Relaxed surfaces of HoOs2B2 (Fddd)

Miller indices refer to the conventional cell with roughly a = 6.8 Å, b = 8.9 Å, c = 9.6 Å. A slab's termination, or an adsorbate's site, needn't be the most stable one. Unless it was free, the lattice is the bulk crystal's, which may come from another functional.

A (111) slab (8 B, 4 Ho and 8 Os atoms), relaxed in RPBE:
20
Lattice="5.6124 0 0 -2.042 5.594 0 0 0 23.6166" pbc="T T F"
Ho 4.328 1.188 7.886
B 2.885 3.419 8.081
Os 1.48 1.941 8.289
B 2.19 0.282 9.228
Os -1.216 4.193 9.233
Os 1.591 4.385 9.454
B 0.107 2.713 9.751
Os 0.604 0.904 10.693
B 3.011 4.718 10.931
Ho 3.444 1.983 11.277
Ho 0.64 3.992 12.34
B 1.073 1.257 12.686
Os 3.48 5.07 12.924
B 3.977 3.262 13.866
Os 2.493 1.589 14.162
B 3.936 0.099 14.389
Os -0.312 1.782 14.384
Os 2.604 4.033 15.327
B 1.199 2.555 15.536
Ho -0.244 4.787 15.731

A (111) slab with H added as an adsorbate (16 B, 1 H, 8 Ho and 16 Os atoms), relaxed in RPBE with the first 20 atoms held:
41
Lattice="3.5704 5.594 0 -7.6543 5.594 0 0 0 23.6166" pbc="T T F"
Ho -1.285 1.188 6.636
Ho -3.327 6.782 6.636
B -2.727 3.419 6.831
B -4.769 9.013 6.831
Os -6.174 7.535 7.039
Os -0.562 7.535 7.039
Os -1.216 4.193 7.983
B -5.465 5.876 7.978
B 0.148 5.876 7.978
Os -3.258 9.787 7.983
Os -4.021 4.385 8.204
Os 1.591 4.385 8.204
B 0.107 2.713 8.501
B -1.935 8.307 8.501
Os -7.05 6.498 9.443
Os -1.438 6.498 9.443
B -2.602 4.718 9.681
B 3.011 4.718 9.681
Ho -2.168 1.983 10.027
Ho -4.21 7.577 10.027
Ho -4.972 3.994 11.095
Ho 0.635 4.009 11.068
B -0.962 6.847 11.438
B -6.587 6.857 11.432
Os -2.137 5.077 11.674
Os -4.182 10.649 11.68
B -1.63 3.273 12.6
B -3.664 8.849 12.615
Os -5.151 7.171 12.901
Os 0.464 7.181 12.913
Os -0.299 1.808 13.105
Os -2.345 7.374 13.141
B -3.711 5.686 13.153
B 1.942 5.71 13.176
Os -2.994 4.028 14.079
Os -5.033 9.62 14.117
B 1.222 2.562 14.266
B -0.828 8.143 14.287
Ho -5.839 4.775 14.504
Ho -0.204 4.804 14.486
H -4.603 9.995 15.707

A (111) slab with N added as an adsorbate (16 B, 8 Ho, 1 N and 16 Os atoms), relaxed in RPBE with the first 20 atoms held:
41
Lattice="3.5704 5.594 0 -7.6543 5.594 0 0 0 23.6166" pbc="T T F"
Ho -1.285 1.188 6.636
Ho -3.327 6.782 6.636
B -2.727 3.419 6.831
B -4.769 9.013 6.831
Os -6.174 7.535 7.039
Os -0.562 7.535 7.039
Os -1.216 4.193 7.983
B -5.465 5.876 7.978
B 0.148 5.876 7.978
Os -3.258 9.787 7.983
Os -4.021 4.385 8.204
Os 1.591 4.385 8.204
B 0.107 2.713 8.501
B -1.935 8.307 8.501
Os -7.05 6.498 9.443
Os -1.438 6.498 9.443
B -2.602 4.718 9.681
B 3.011 4.718 9.681
Ho -2.168 1.983 10.027
Ho -4.21 7.577 10.027
Ho -4.999 4.011 11.035
Ho 0.646 4.023 11.099
B -6.563 6.849 11.446
B -0.909 6.776 11.435
Os -2.193 5.037 11.711
Os -4.199 10.69 11.67
B -3.665 8.9 12.569
B -1.6 3.288 12.667
Os -5.105 7.221 12.895
Os 0.519 7.24 12.893
Os -2.3 7.443 13.02
Os -0.241 1.823 13.137
B -3.659 5.738 13.158
B 1.966 5.743 13.186
Os -4.985 9.642 14.084
Os -2.971 4.064 14.241
B -0.847 8.175 14.192
B 1.27 2.567 14.308
Ho -5.864 4.897 14.448
Ho -0.084 4.843 14.586
N -2.121 4.528 15.682

A (111) slab with N added as an adsorbate (16 B, 8 Ho, 1 N and 16 Os atoms), relaxed in RPBE with the first 20 atoms held:
41
Lattice="3.5704 5.594 0 -7.6543 5.594 0 0 0 23.6166" pbc="T T F"
Ho -1.285 1.188 6.636
Ho -3.327 6.782 6.636
B -2.727 3.419 6.831
B -4.769 9.013 6.831
Os -6.174 7.535 7.039
Os -0.562 7.535 7.039
Os -1.216 4.193 7.983
B -5.465 5.876 7.978
B 0.148 5.876 7.978
Os -3.258 9.787 7.983
Os -4.021 4.385 8.204
Os 1.591 4.385 8.204
B 0.107 2.713 8.501
B -1.935 8.307 8.501
Os -7.05 6.498 9.443
Os -1.438 6.498 9.443
B -2.602 4.718 9.681
B 3.011 4.718 9.681
Ho -2.168 1.983 10.027
Ho -4.21 7.577 10.027
Ho -4.976 4.007 11.081
Ho 0.612 4.002 11.085
B -0.953 6.84 11.443
B -6.574 6.823 11.475
Os -2.156 5.085 11.664
Os -4.221 10.636 11.672
B -1.647 3.292 12.635
B -3.635 8.926 12.702
Os 0.465 7.205 12.917
Os -5.139 7.323 12.94
Os -0.313 1.792 13.087
B 1.899 5.715 13.121
B -3.746 5.769 13.074
Os -2.322 7.403 13.116
Os -3.049 4.101 14.05
Os 2.62 4.147 14.161
B -0.849 8.197 14.275
Ho -5.854 4.909 14.445
B 1.057 2.455 14.474
Ho -0.303 4.812 14.532
N 1.331 3.431 15.471
